Relaxed structures: P212121 GeF2(100) on P3221 SiO2(10-10)

2 cells of GeF2(100) on 3 of SiO2(10-10), with [010] along [1-210]; the film is strained by +1.5% and −4.2% in the plane and +3.2% along its normal. The learned potential PET-MAD placed the film on the substrate, for up to three pairs of terminations. DFT then relaxed up to 6 Å on each side of the interface, with the rest of the substrate held and the rest of the film rigid, and the same atoms of each slab alone.

The interface (72 F, 36 Ge, 90 O and 45 Si atoms), relaxed in r2SCAN+rVV10:
243
Lattice="4.874 0 0 0 16.1483 0 0 0 57.6" pbc="T T F"
O 4.473 4.505 7.035
O 4.473 9.888 7.035
O 4.473 15.271 7.035
Si 4.843 3.753 8.286
Si 4.843 9.136 8.286
Si 4.843 14.519 8.286
O 4.135 2.419 8.828
O 4.135 7.802 8.828
O 4.135 13.184 8.828
O 1.075 4.196 9.382
O 1.075 9.578 9.382
O 1.075 14.961 9.382
O 2.128 1.178 9.972
O 2.128 6.56 9.972
O 2.128 11.943 9.972
Si 3.595 1.794 10.218
Si 3.595 7.177 10.218
Si 3.595 12.559 10.218
Si 1.16 5.38 10.494
Si 1.16 10.763 10.494
Si 1.16 16.146 10.494
O 4.555 0.599 10.725
O 4.555 5.982 10.725
O 4.555 11.364 10.725
O 3.562 2.972 11.321
O 3.562 8.355 11.321
O 3.562 13.738 11.321
O 1.696 4.76 11.877
O 1.696 10.143 11.877
O 1.696 15.526 11.877
Si 2.619 3.579 12.481
Si 2.619 8.961 12.481
Si 2.619 14.344 12.481
O 1.676 2.396 13.045
O 1.676 7.778 13.045
O 1.676 13.161 13.045
O 3.544 4.193 13.646
O 3.544 9.575 13.646
O 3.544 14.958 13.646
O 4.529 1.19 14.214
O 4.529 6.573 14.214
O 4.529 11.956 14.214
Si 1.132 1.794 14.44
Si 1.132 7.177 14.44
Si 1.132 12.56 14.44
Si 3.569 0 14.74
Si 3.569 5.383 14.74
Si 3.569 10.765 14.74
O 2.092 0.604 14.966
O 2.092 5.987 14.966
O 2.092 11.37 14.966
O 1.107 2.984 15.534
O 1.107 8.367 15.534
O 1.107 13.75 15.534
O 4.112 4.779 16.132
O 4.112 10.161 16.132
O 4.112 15.544 16.132
Si 0.173 3.588 16.7
Si 0.173 8.971 16.7
Si 0.173 14.354 16.7
O 4.112 2.398 17.269
O 4.112 7.781 17.269
O 4.112 13.164 17.269
O 1.107 4.193 17.867
O 1.107 9.575 17.867
O 1.107 14.958 17.867
O 2.092 1.19 18.435
O 2.092 6.573 18.435
O 2.092 11.956 18.435
Si 3.569 1.794 18.661
Si 3.569 7.177 18.661
Si 3.569 12.56 18.661
Si 1.132 0 18.961
Si 1.132 5.383 18.961
Si 1.132 10.765 18.961
O 4.529 0.604 19.187
O 4.529 5.987 19.187
O 4.529 11.37 19.187
O 3.544 2.984 19.755
O 3.544 8.367 19.755
O 3.544 13.75 19.755
O 1.675 4.779 20.353
O 1.675 10.161 20.353
O 1.675 15.544 20.353
Si 2.61 3.588 20.921
Si 2.61 8.971 20.921
Si 2.61 14.354 20.921
O 1.675 2.398 21.49
O 1.675 7.781 21.49
O 1.675 13.164 21.49
O 3.544 4.193 22.088
O 3.544 9.575 22.088
O 3.544 14.958 22.088
O 4.529 1.19 22.656
O 4.529 6.573 22.656
O 4.529 11.956 22.656
Si 1.132 1.794 22.882
Si 1.132 7.177 22.882
Si 1.132 12.56 22.882
Si 3.553 0.015 23.156
Si 3.573 5.386 23.171
Si 3.584 10.729 23.221
O 2.074 0.594 23.393
O 2.093 5.981 23.404
O 2.116 11.387 23.432
O 1.103 2.973 23.951
O 1.157 8.375 23.986
O 1.089 13.768 23.996
O 4.197 4.832 24.536
O 4.056 9.968 24.589
O 4.07 15.592 24.554
Si 0.293 3.698 25.127
Si 0.145 14.434 25.136
Si 0.329 8.988 25.239
O 4.094 13.25 25.712
O 4.213 2.651 25.9
O 1.463 4.305 26.03
O 4.823 7.704 26.164
O 1.167 9.964 26.221
O 0.916 15.196 26.346
O 2.182 1.236 26.89
O 1.963 12.346 26.903
O 3.532 5.711 27.071
Si 3.48 2.136 27.244
Si 3.476 12.858 27.155
Si 2.233 4.815 27.344
Si 1.039 11.11 27.341
Si 1.045 0.231 27.444
Si 4.68 6.763 27.5
O 4.412 11.614 27.669
O 4.59 1.083 27.874
O 2.863 3.443 28.04
O 1.129 5.87 27.966
O 3.445 14.12 28.143
F 1.651 10.533 28.679
O 4.233 7.666 28.753
Ge 2.212 15.069 29.095
Ge 2.538 7.708 29.523
F 1.572 13.741 30.02
F 3.472 15.702 30.118
F 2.793 6.08 30.363
F 4.559 2.437 30.637
F 1.032 0.196 30.666
Ge 0.273 9.252 31.004
F 3.31 8.698 31.163
F 0.686 7.572 31.448
Ge 4.599 1 31.698
Ge 3.907 12.77 31.684
Ge 4.255 5.087 31.791
F 2.652 11.508 32.247
F 2.777 4.011 32.361
F 1.403 1.829 32.777
F 3.267 14.018 32.825
F 0.736 9.645 32.984
F 3.644 6.297 33.109
F 0.221 12.198 33.261
F 0.403 4.193 33.487
Ge 1.868 3.15 33.985
Ge 1.873 7.03 34.119
Ge 1.47 11.004 34.076
Ge 1.629 15.143 34.203
F 2.927 0.151 34.765
F 2.944 8.425 34.754
F 4.695 2.16 35.167
F 4.652 10.424 35.221
F 2.244 13.888 35.449
F 2.387 5.895 35.528
F 0.494 7.808 35.811
F 0.494 15.882 35.811
Ge 4.201 1.025 36.487
Ge 4.146 5.056 36.478
Ge 4.201 9.099 36.487
Ge 4.146 13.13 36.478
F 2.971 3.775 37.164
F 2.971 11.849 37.164
F 1.201 1.828 37.393
F 1.201 9.902 37.393
F 3.645 6.21 37.846
F 3.645 14.284 37.846
F 0.546 4.237 38.081
F 0.546 12.312 38.081
Ge 1.756 7.005 38.749
Ge 1.756 15.079 38.749
Ge 1.717 2.968 38.778
Ge 1.717 11.043 38.778
F 2.917 0.214 39.438
F 2.917 8.289 39.438
F 4.702 2.173 39.666
F 4.702 10.247 39.666
F 2.268 5.863 40.127
F 2.268 13.937 40.127
F 0.494 7.808 40.363
F 0.494 15.882 40.363
Ge 4.201 1.025 41.039
Ge 4.146 5.056 41.03
Ge 4.201 9.099 41.039
Ge 4.146 13.13 41.03
F 2.971 3.775 41.716
F 2.971 11.849 41.716
F 1.201 1.828 41.945
F 1.201 9.902 41.945
F 3.645 6.21 42.398
F 3.645 14.284 42.398
F 0.546 4.237 42.633
F 0.546 12.312 42.633
Ge 1.717 2.968 43.33
Ge 1.756 7.005 43.3
Ge 1.717 11.043 43.33
Ge 1.756 15.079 43.3
F 2.917 0.214 43.989
F 2.917 8.289 43.989
F 4.702 2.173 44.217
F 4.702 10.247 44.217
F 2.229 5.798 44.613
F 2.229 13.872 44.613
F 0.476 7.831 45.048
F 0.476 15.905 45.048
Ge 4.146 1.038 45.602
Ge 4.146 9.113 45.602
Ge 4.085 5.111 45.785
Ge 4.085 13.185 45.785
F 2.798 3.905 46.476
F 2.798 11.979 46.476
F 1.065 1.941 46.769
F 1.065 10.015 46.769
F 3.526 6.406 46.933
F 3.526 14.481 46.933
F 0.386 4.381 47.541
F 0.386 12.455 47.541
Ge 1.675 3.131 48.055
Ge 1.675 11.205 48.055
Ge 1.59 6.984 48.269
Ge 1.59 15.058 48.269
F 2.965 0.232 48.881
F 2.965 8.306 48.881
F 4.721 2.119 49.385
F 2.262 5.778 49.366
F 4.721 10.193 49.385
F 2.262 13.852 49.366
F 0.502 7.716 49.968
F 0.502 15.791 49.968
Ge 3.989 0.82 50.414
Ge 3.989 8.894 50.414

The strained slab of P212121 GeF2(100) alone (72 F and 36 Ge atoms), relaxed in r2SCAN+rVV10:
108
Lattice="4.874 0 0 0 16.1483 0 0 0 34.56" pbc="T T F"
Ge 1.556 7.267 6.863
Ge 1.551 15.346 6.88
F 2.97 8.375 7.332
F 2.961 0.309 7.351
F 4.667 2.312 7.915
F 2.232 5.928 7.885
F 4.678 10.393 7.897
F 2.231 14.007 7.9
F 0.554 7.856 8.411
F 0.549 15.935 8.428
Ge 4.057 1.11 9.05
Ge 4.066 9.187 9.028
Ge 4.071 4.977 9.137
Ge 4.072 13.051 9.146
F 2.778 3.752 9.688
F 2.778 11.824 9.693
F 1.097 1.714 10.271
F 1.094 9.782 10.266
F 3.491 6.2 10.413
F 3.5 14.266 10.432
F 0.322 4.204 10.748
F 0.332 12.27 10.745
Ge 1.614 3.02 11.438
Ge 1.62 11.081 11.439
Ge 1.735 7.076 11.557
Ge 1.728 15.134 11.566
F 2.922 0.258 12.184
F 2.936 8.349 12.165
F 4.677 2.277 12.57
F 4.671 10.345 12.561
F 2.303 5.886 12.883
F 2.297 13.944 12.892
F 0.488 7.845 13.205
F 0.488 15.919 13.205
Ge 4.194 1.061 13.88
Ge 4.14 5.092 13.871
Ge 4.194 9.135 13.88
Ge 4.14 13.166 13.871
F 2.964 3.812 14.557
F 2.964 11.886 14.557
F 1.194 1.865 14.786
F 1.194 9.939 14.786
F 3.639 6.246 15.239
F 3.639 14.32 15.239
F 0.54 4.274 15.474
F 0.54 12.348 15.474
Ge 1.75 7.041 16.142
Ge 1.75 15.115 16.142
Ge 1.711 3.005 16.171
Ge 1.711 11.079 16.171
F 2.91 0.251 16.831
F 2.91 8.325 16.831
F 4.695 2.209 17.059
F 4.695 10.284 17.059
F 2.261 5.899 17.52
F 2.261 13.974 17.52
F 0.488 7.845 17.757
F 0.488 15.919 17.757
Ge 4.194 1.061 18.432
Ge 4.14 5.092 18.423
Ge 4.194 9.135 18.432
Ge 4.14 13.166 18.423
F 2.964 3.812 19.109
F 2.964 11.886 19.109
F 1.194 1.865 19.338
F 1.194 9.939 19.338
F 3.639 6.246 19.791
F 3.639 14.32 19.791
F 0.54 4.274 20.026
F 0.54 12.348 20.026
Ge 1.711 3.005 20.723
Ge 1.75 7.041 20.694
Ge 1.711 11.079 20.723
Ge 1.75 15.115 20.694
F 2.91 0.251 21.383
F 2.91 8.325 21.383
F 4.695 2.209 21.611
F 4.695 10.284 21.611
F 2.222 5.834 22.006
F 2.222 13.908 22.006
F 0.47 7.867 22.442
F 0.47 15.941 22.442
Ge 4.139 1.075 22.995
Ge 4.139 9.149 22.995
Ge 4.079 5.147 23.178
Ge 4.079 13.222 23.178
F 2.792 3.941 23.87
F 2.792 12.015 23.87
F 1.058 1.977 24.162
F 1.058 10.051 24.162
F 3.519 6.443 24.326
F 3.519 14.517 24.326
F 0.38 4.418 24.935
F 0.38 12.492 24.935
Ge 1.669 3.167 25.448
Ge 1.669 11.241 25.448
Ge 1.584 7.02 25.662
Ge 1.584 15.094 25.662
F 2.959 0.269 26.275
F 2.959 8.343 26.275
F 4.714 2.155 26.778
F 2.256 5.814 26.759
F 4.714 10.229 26.778
F 2.256 13.889 26.759
F 0.495 7.753 27.361
F 0.495 15.827 27.361
Ge 3.983 0.856 27.808
Ge 3.983 8.93 27.808
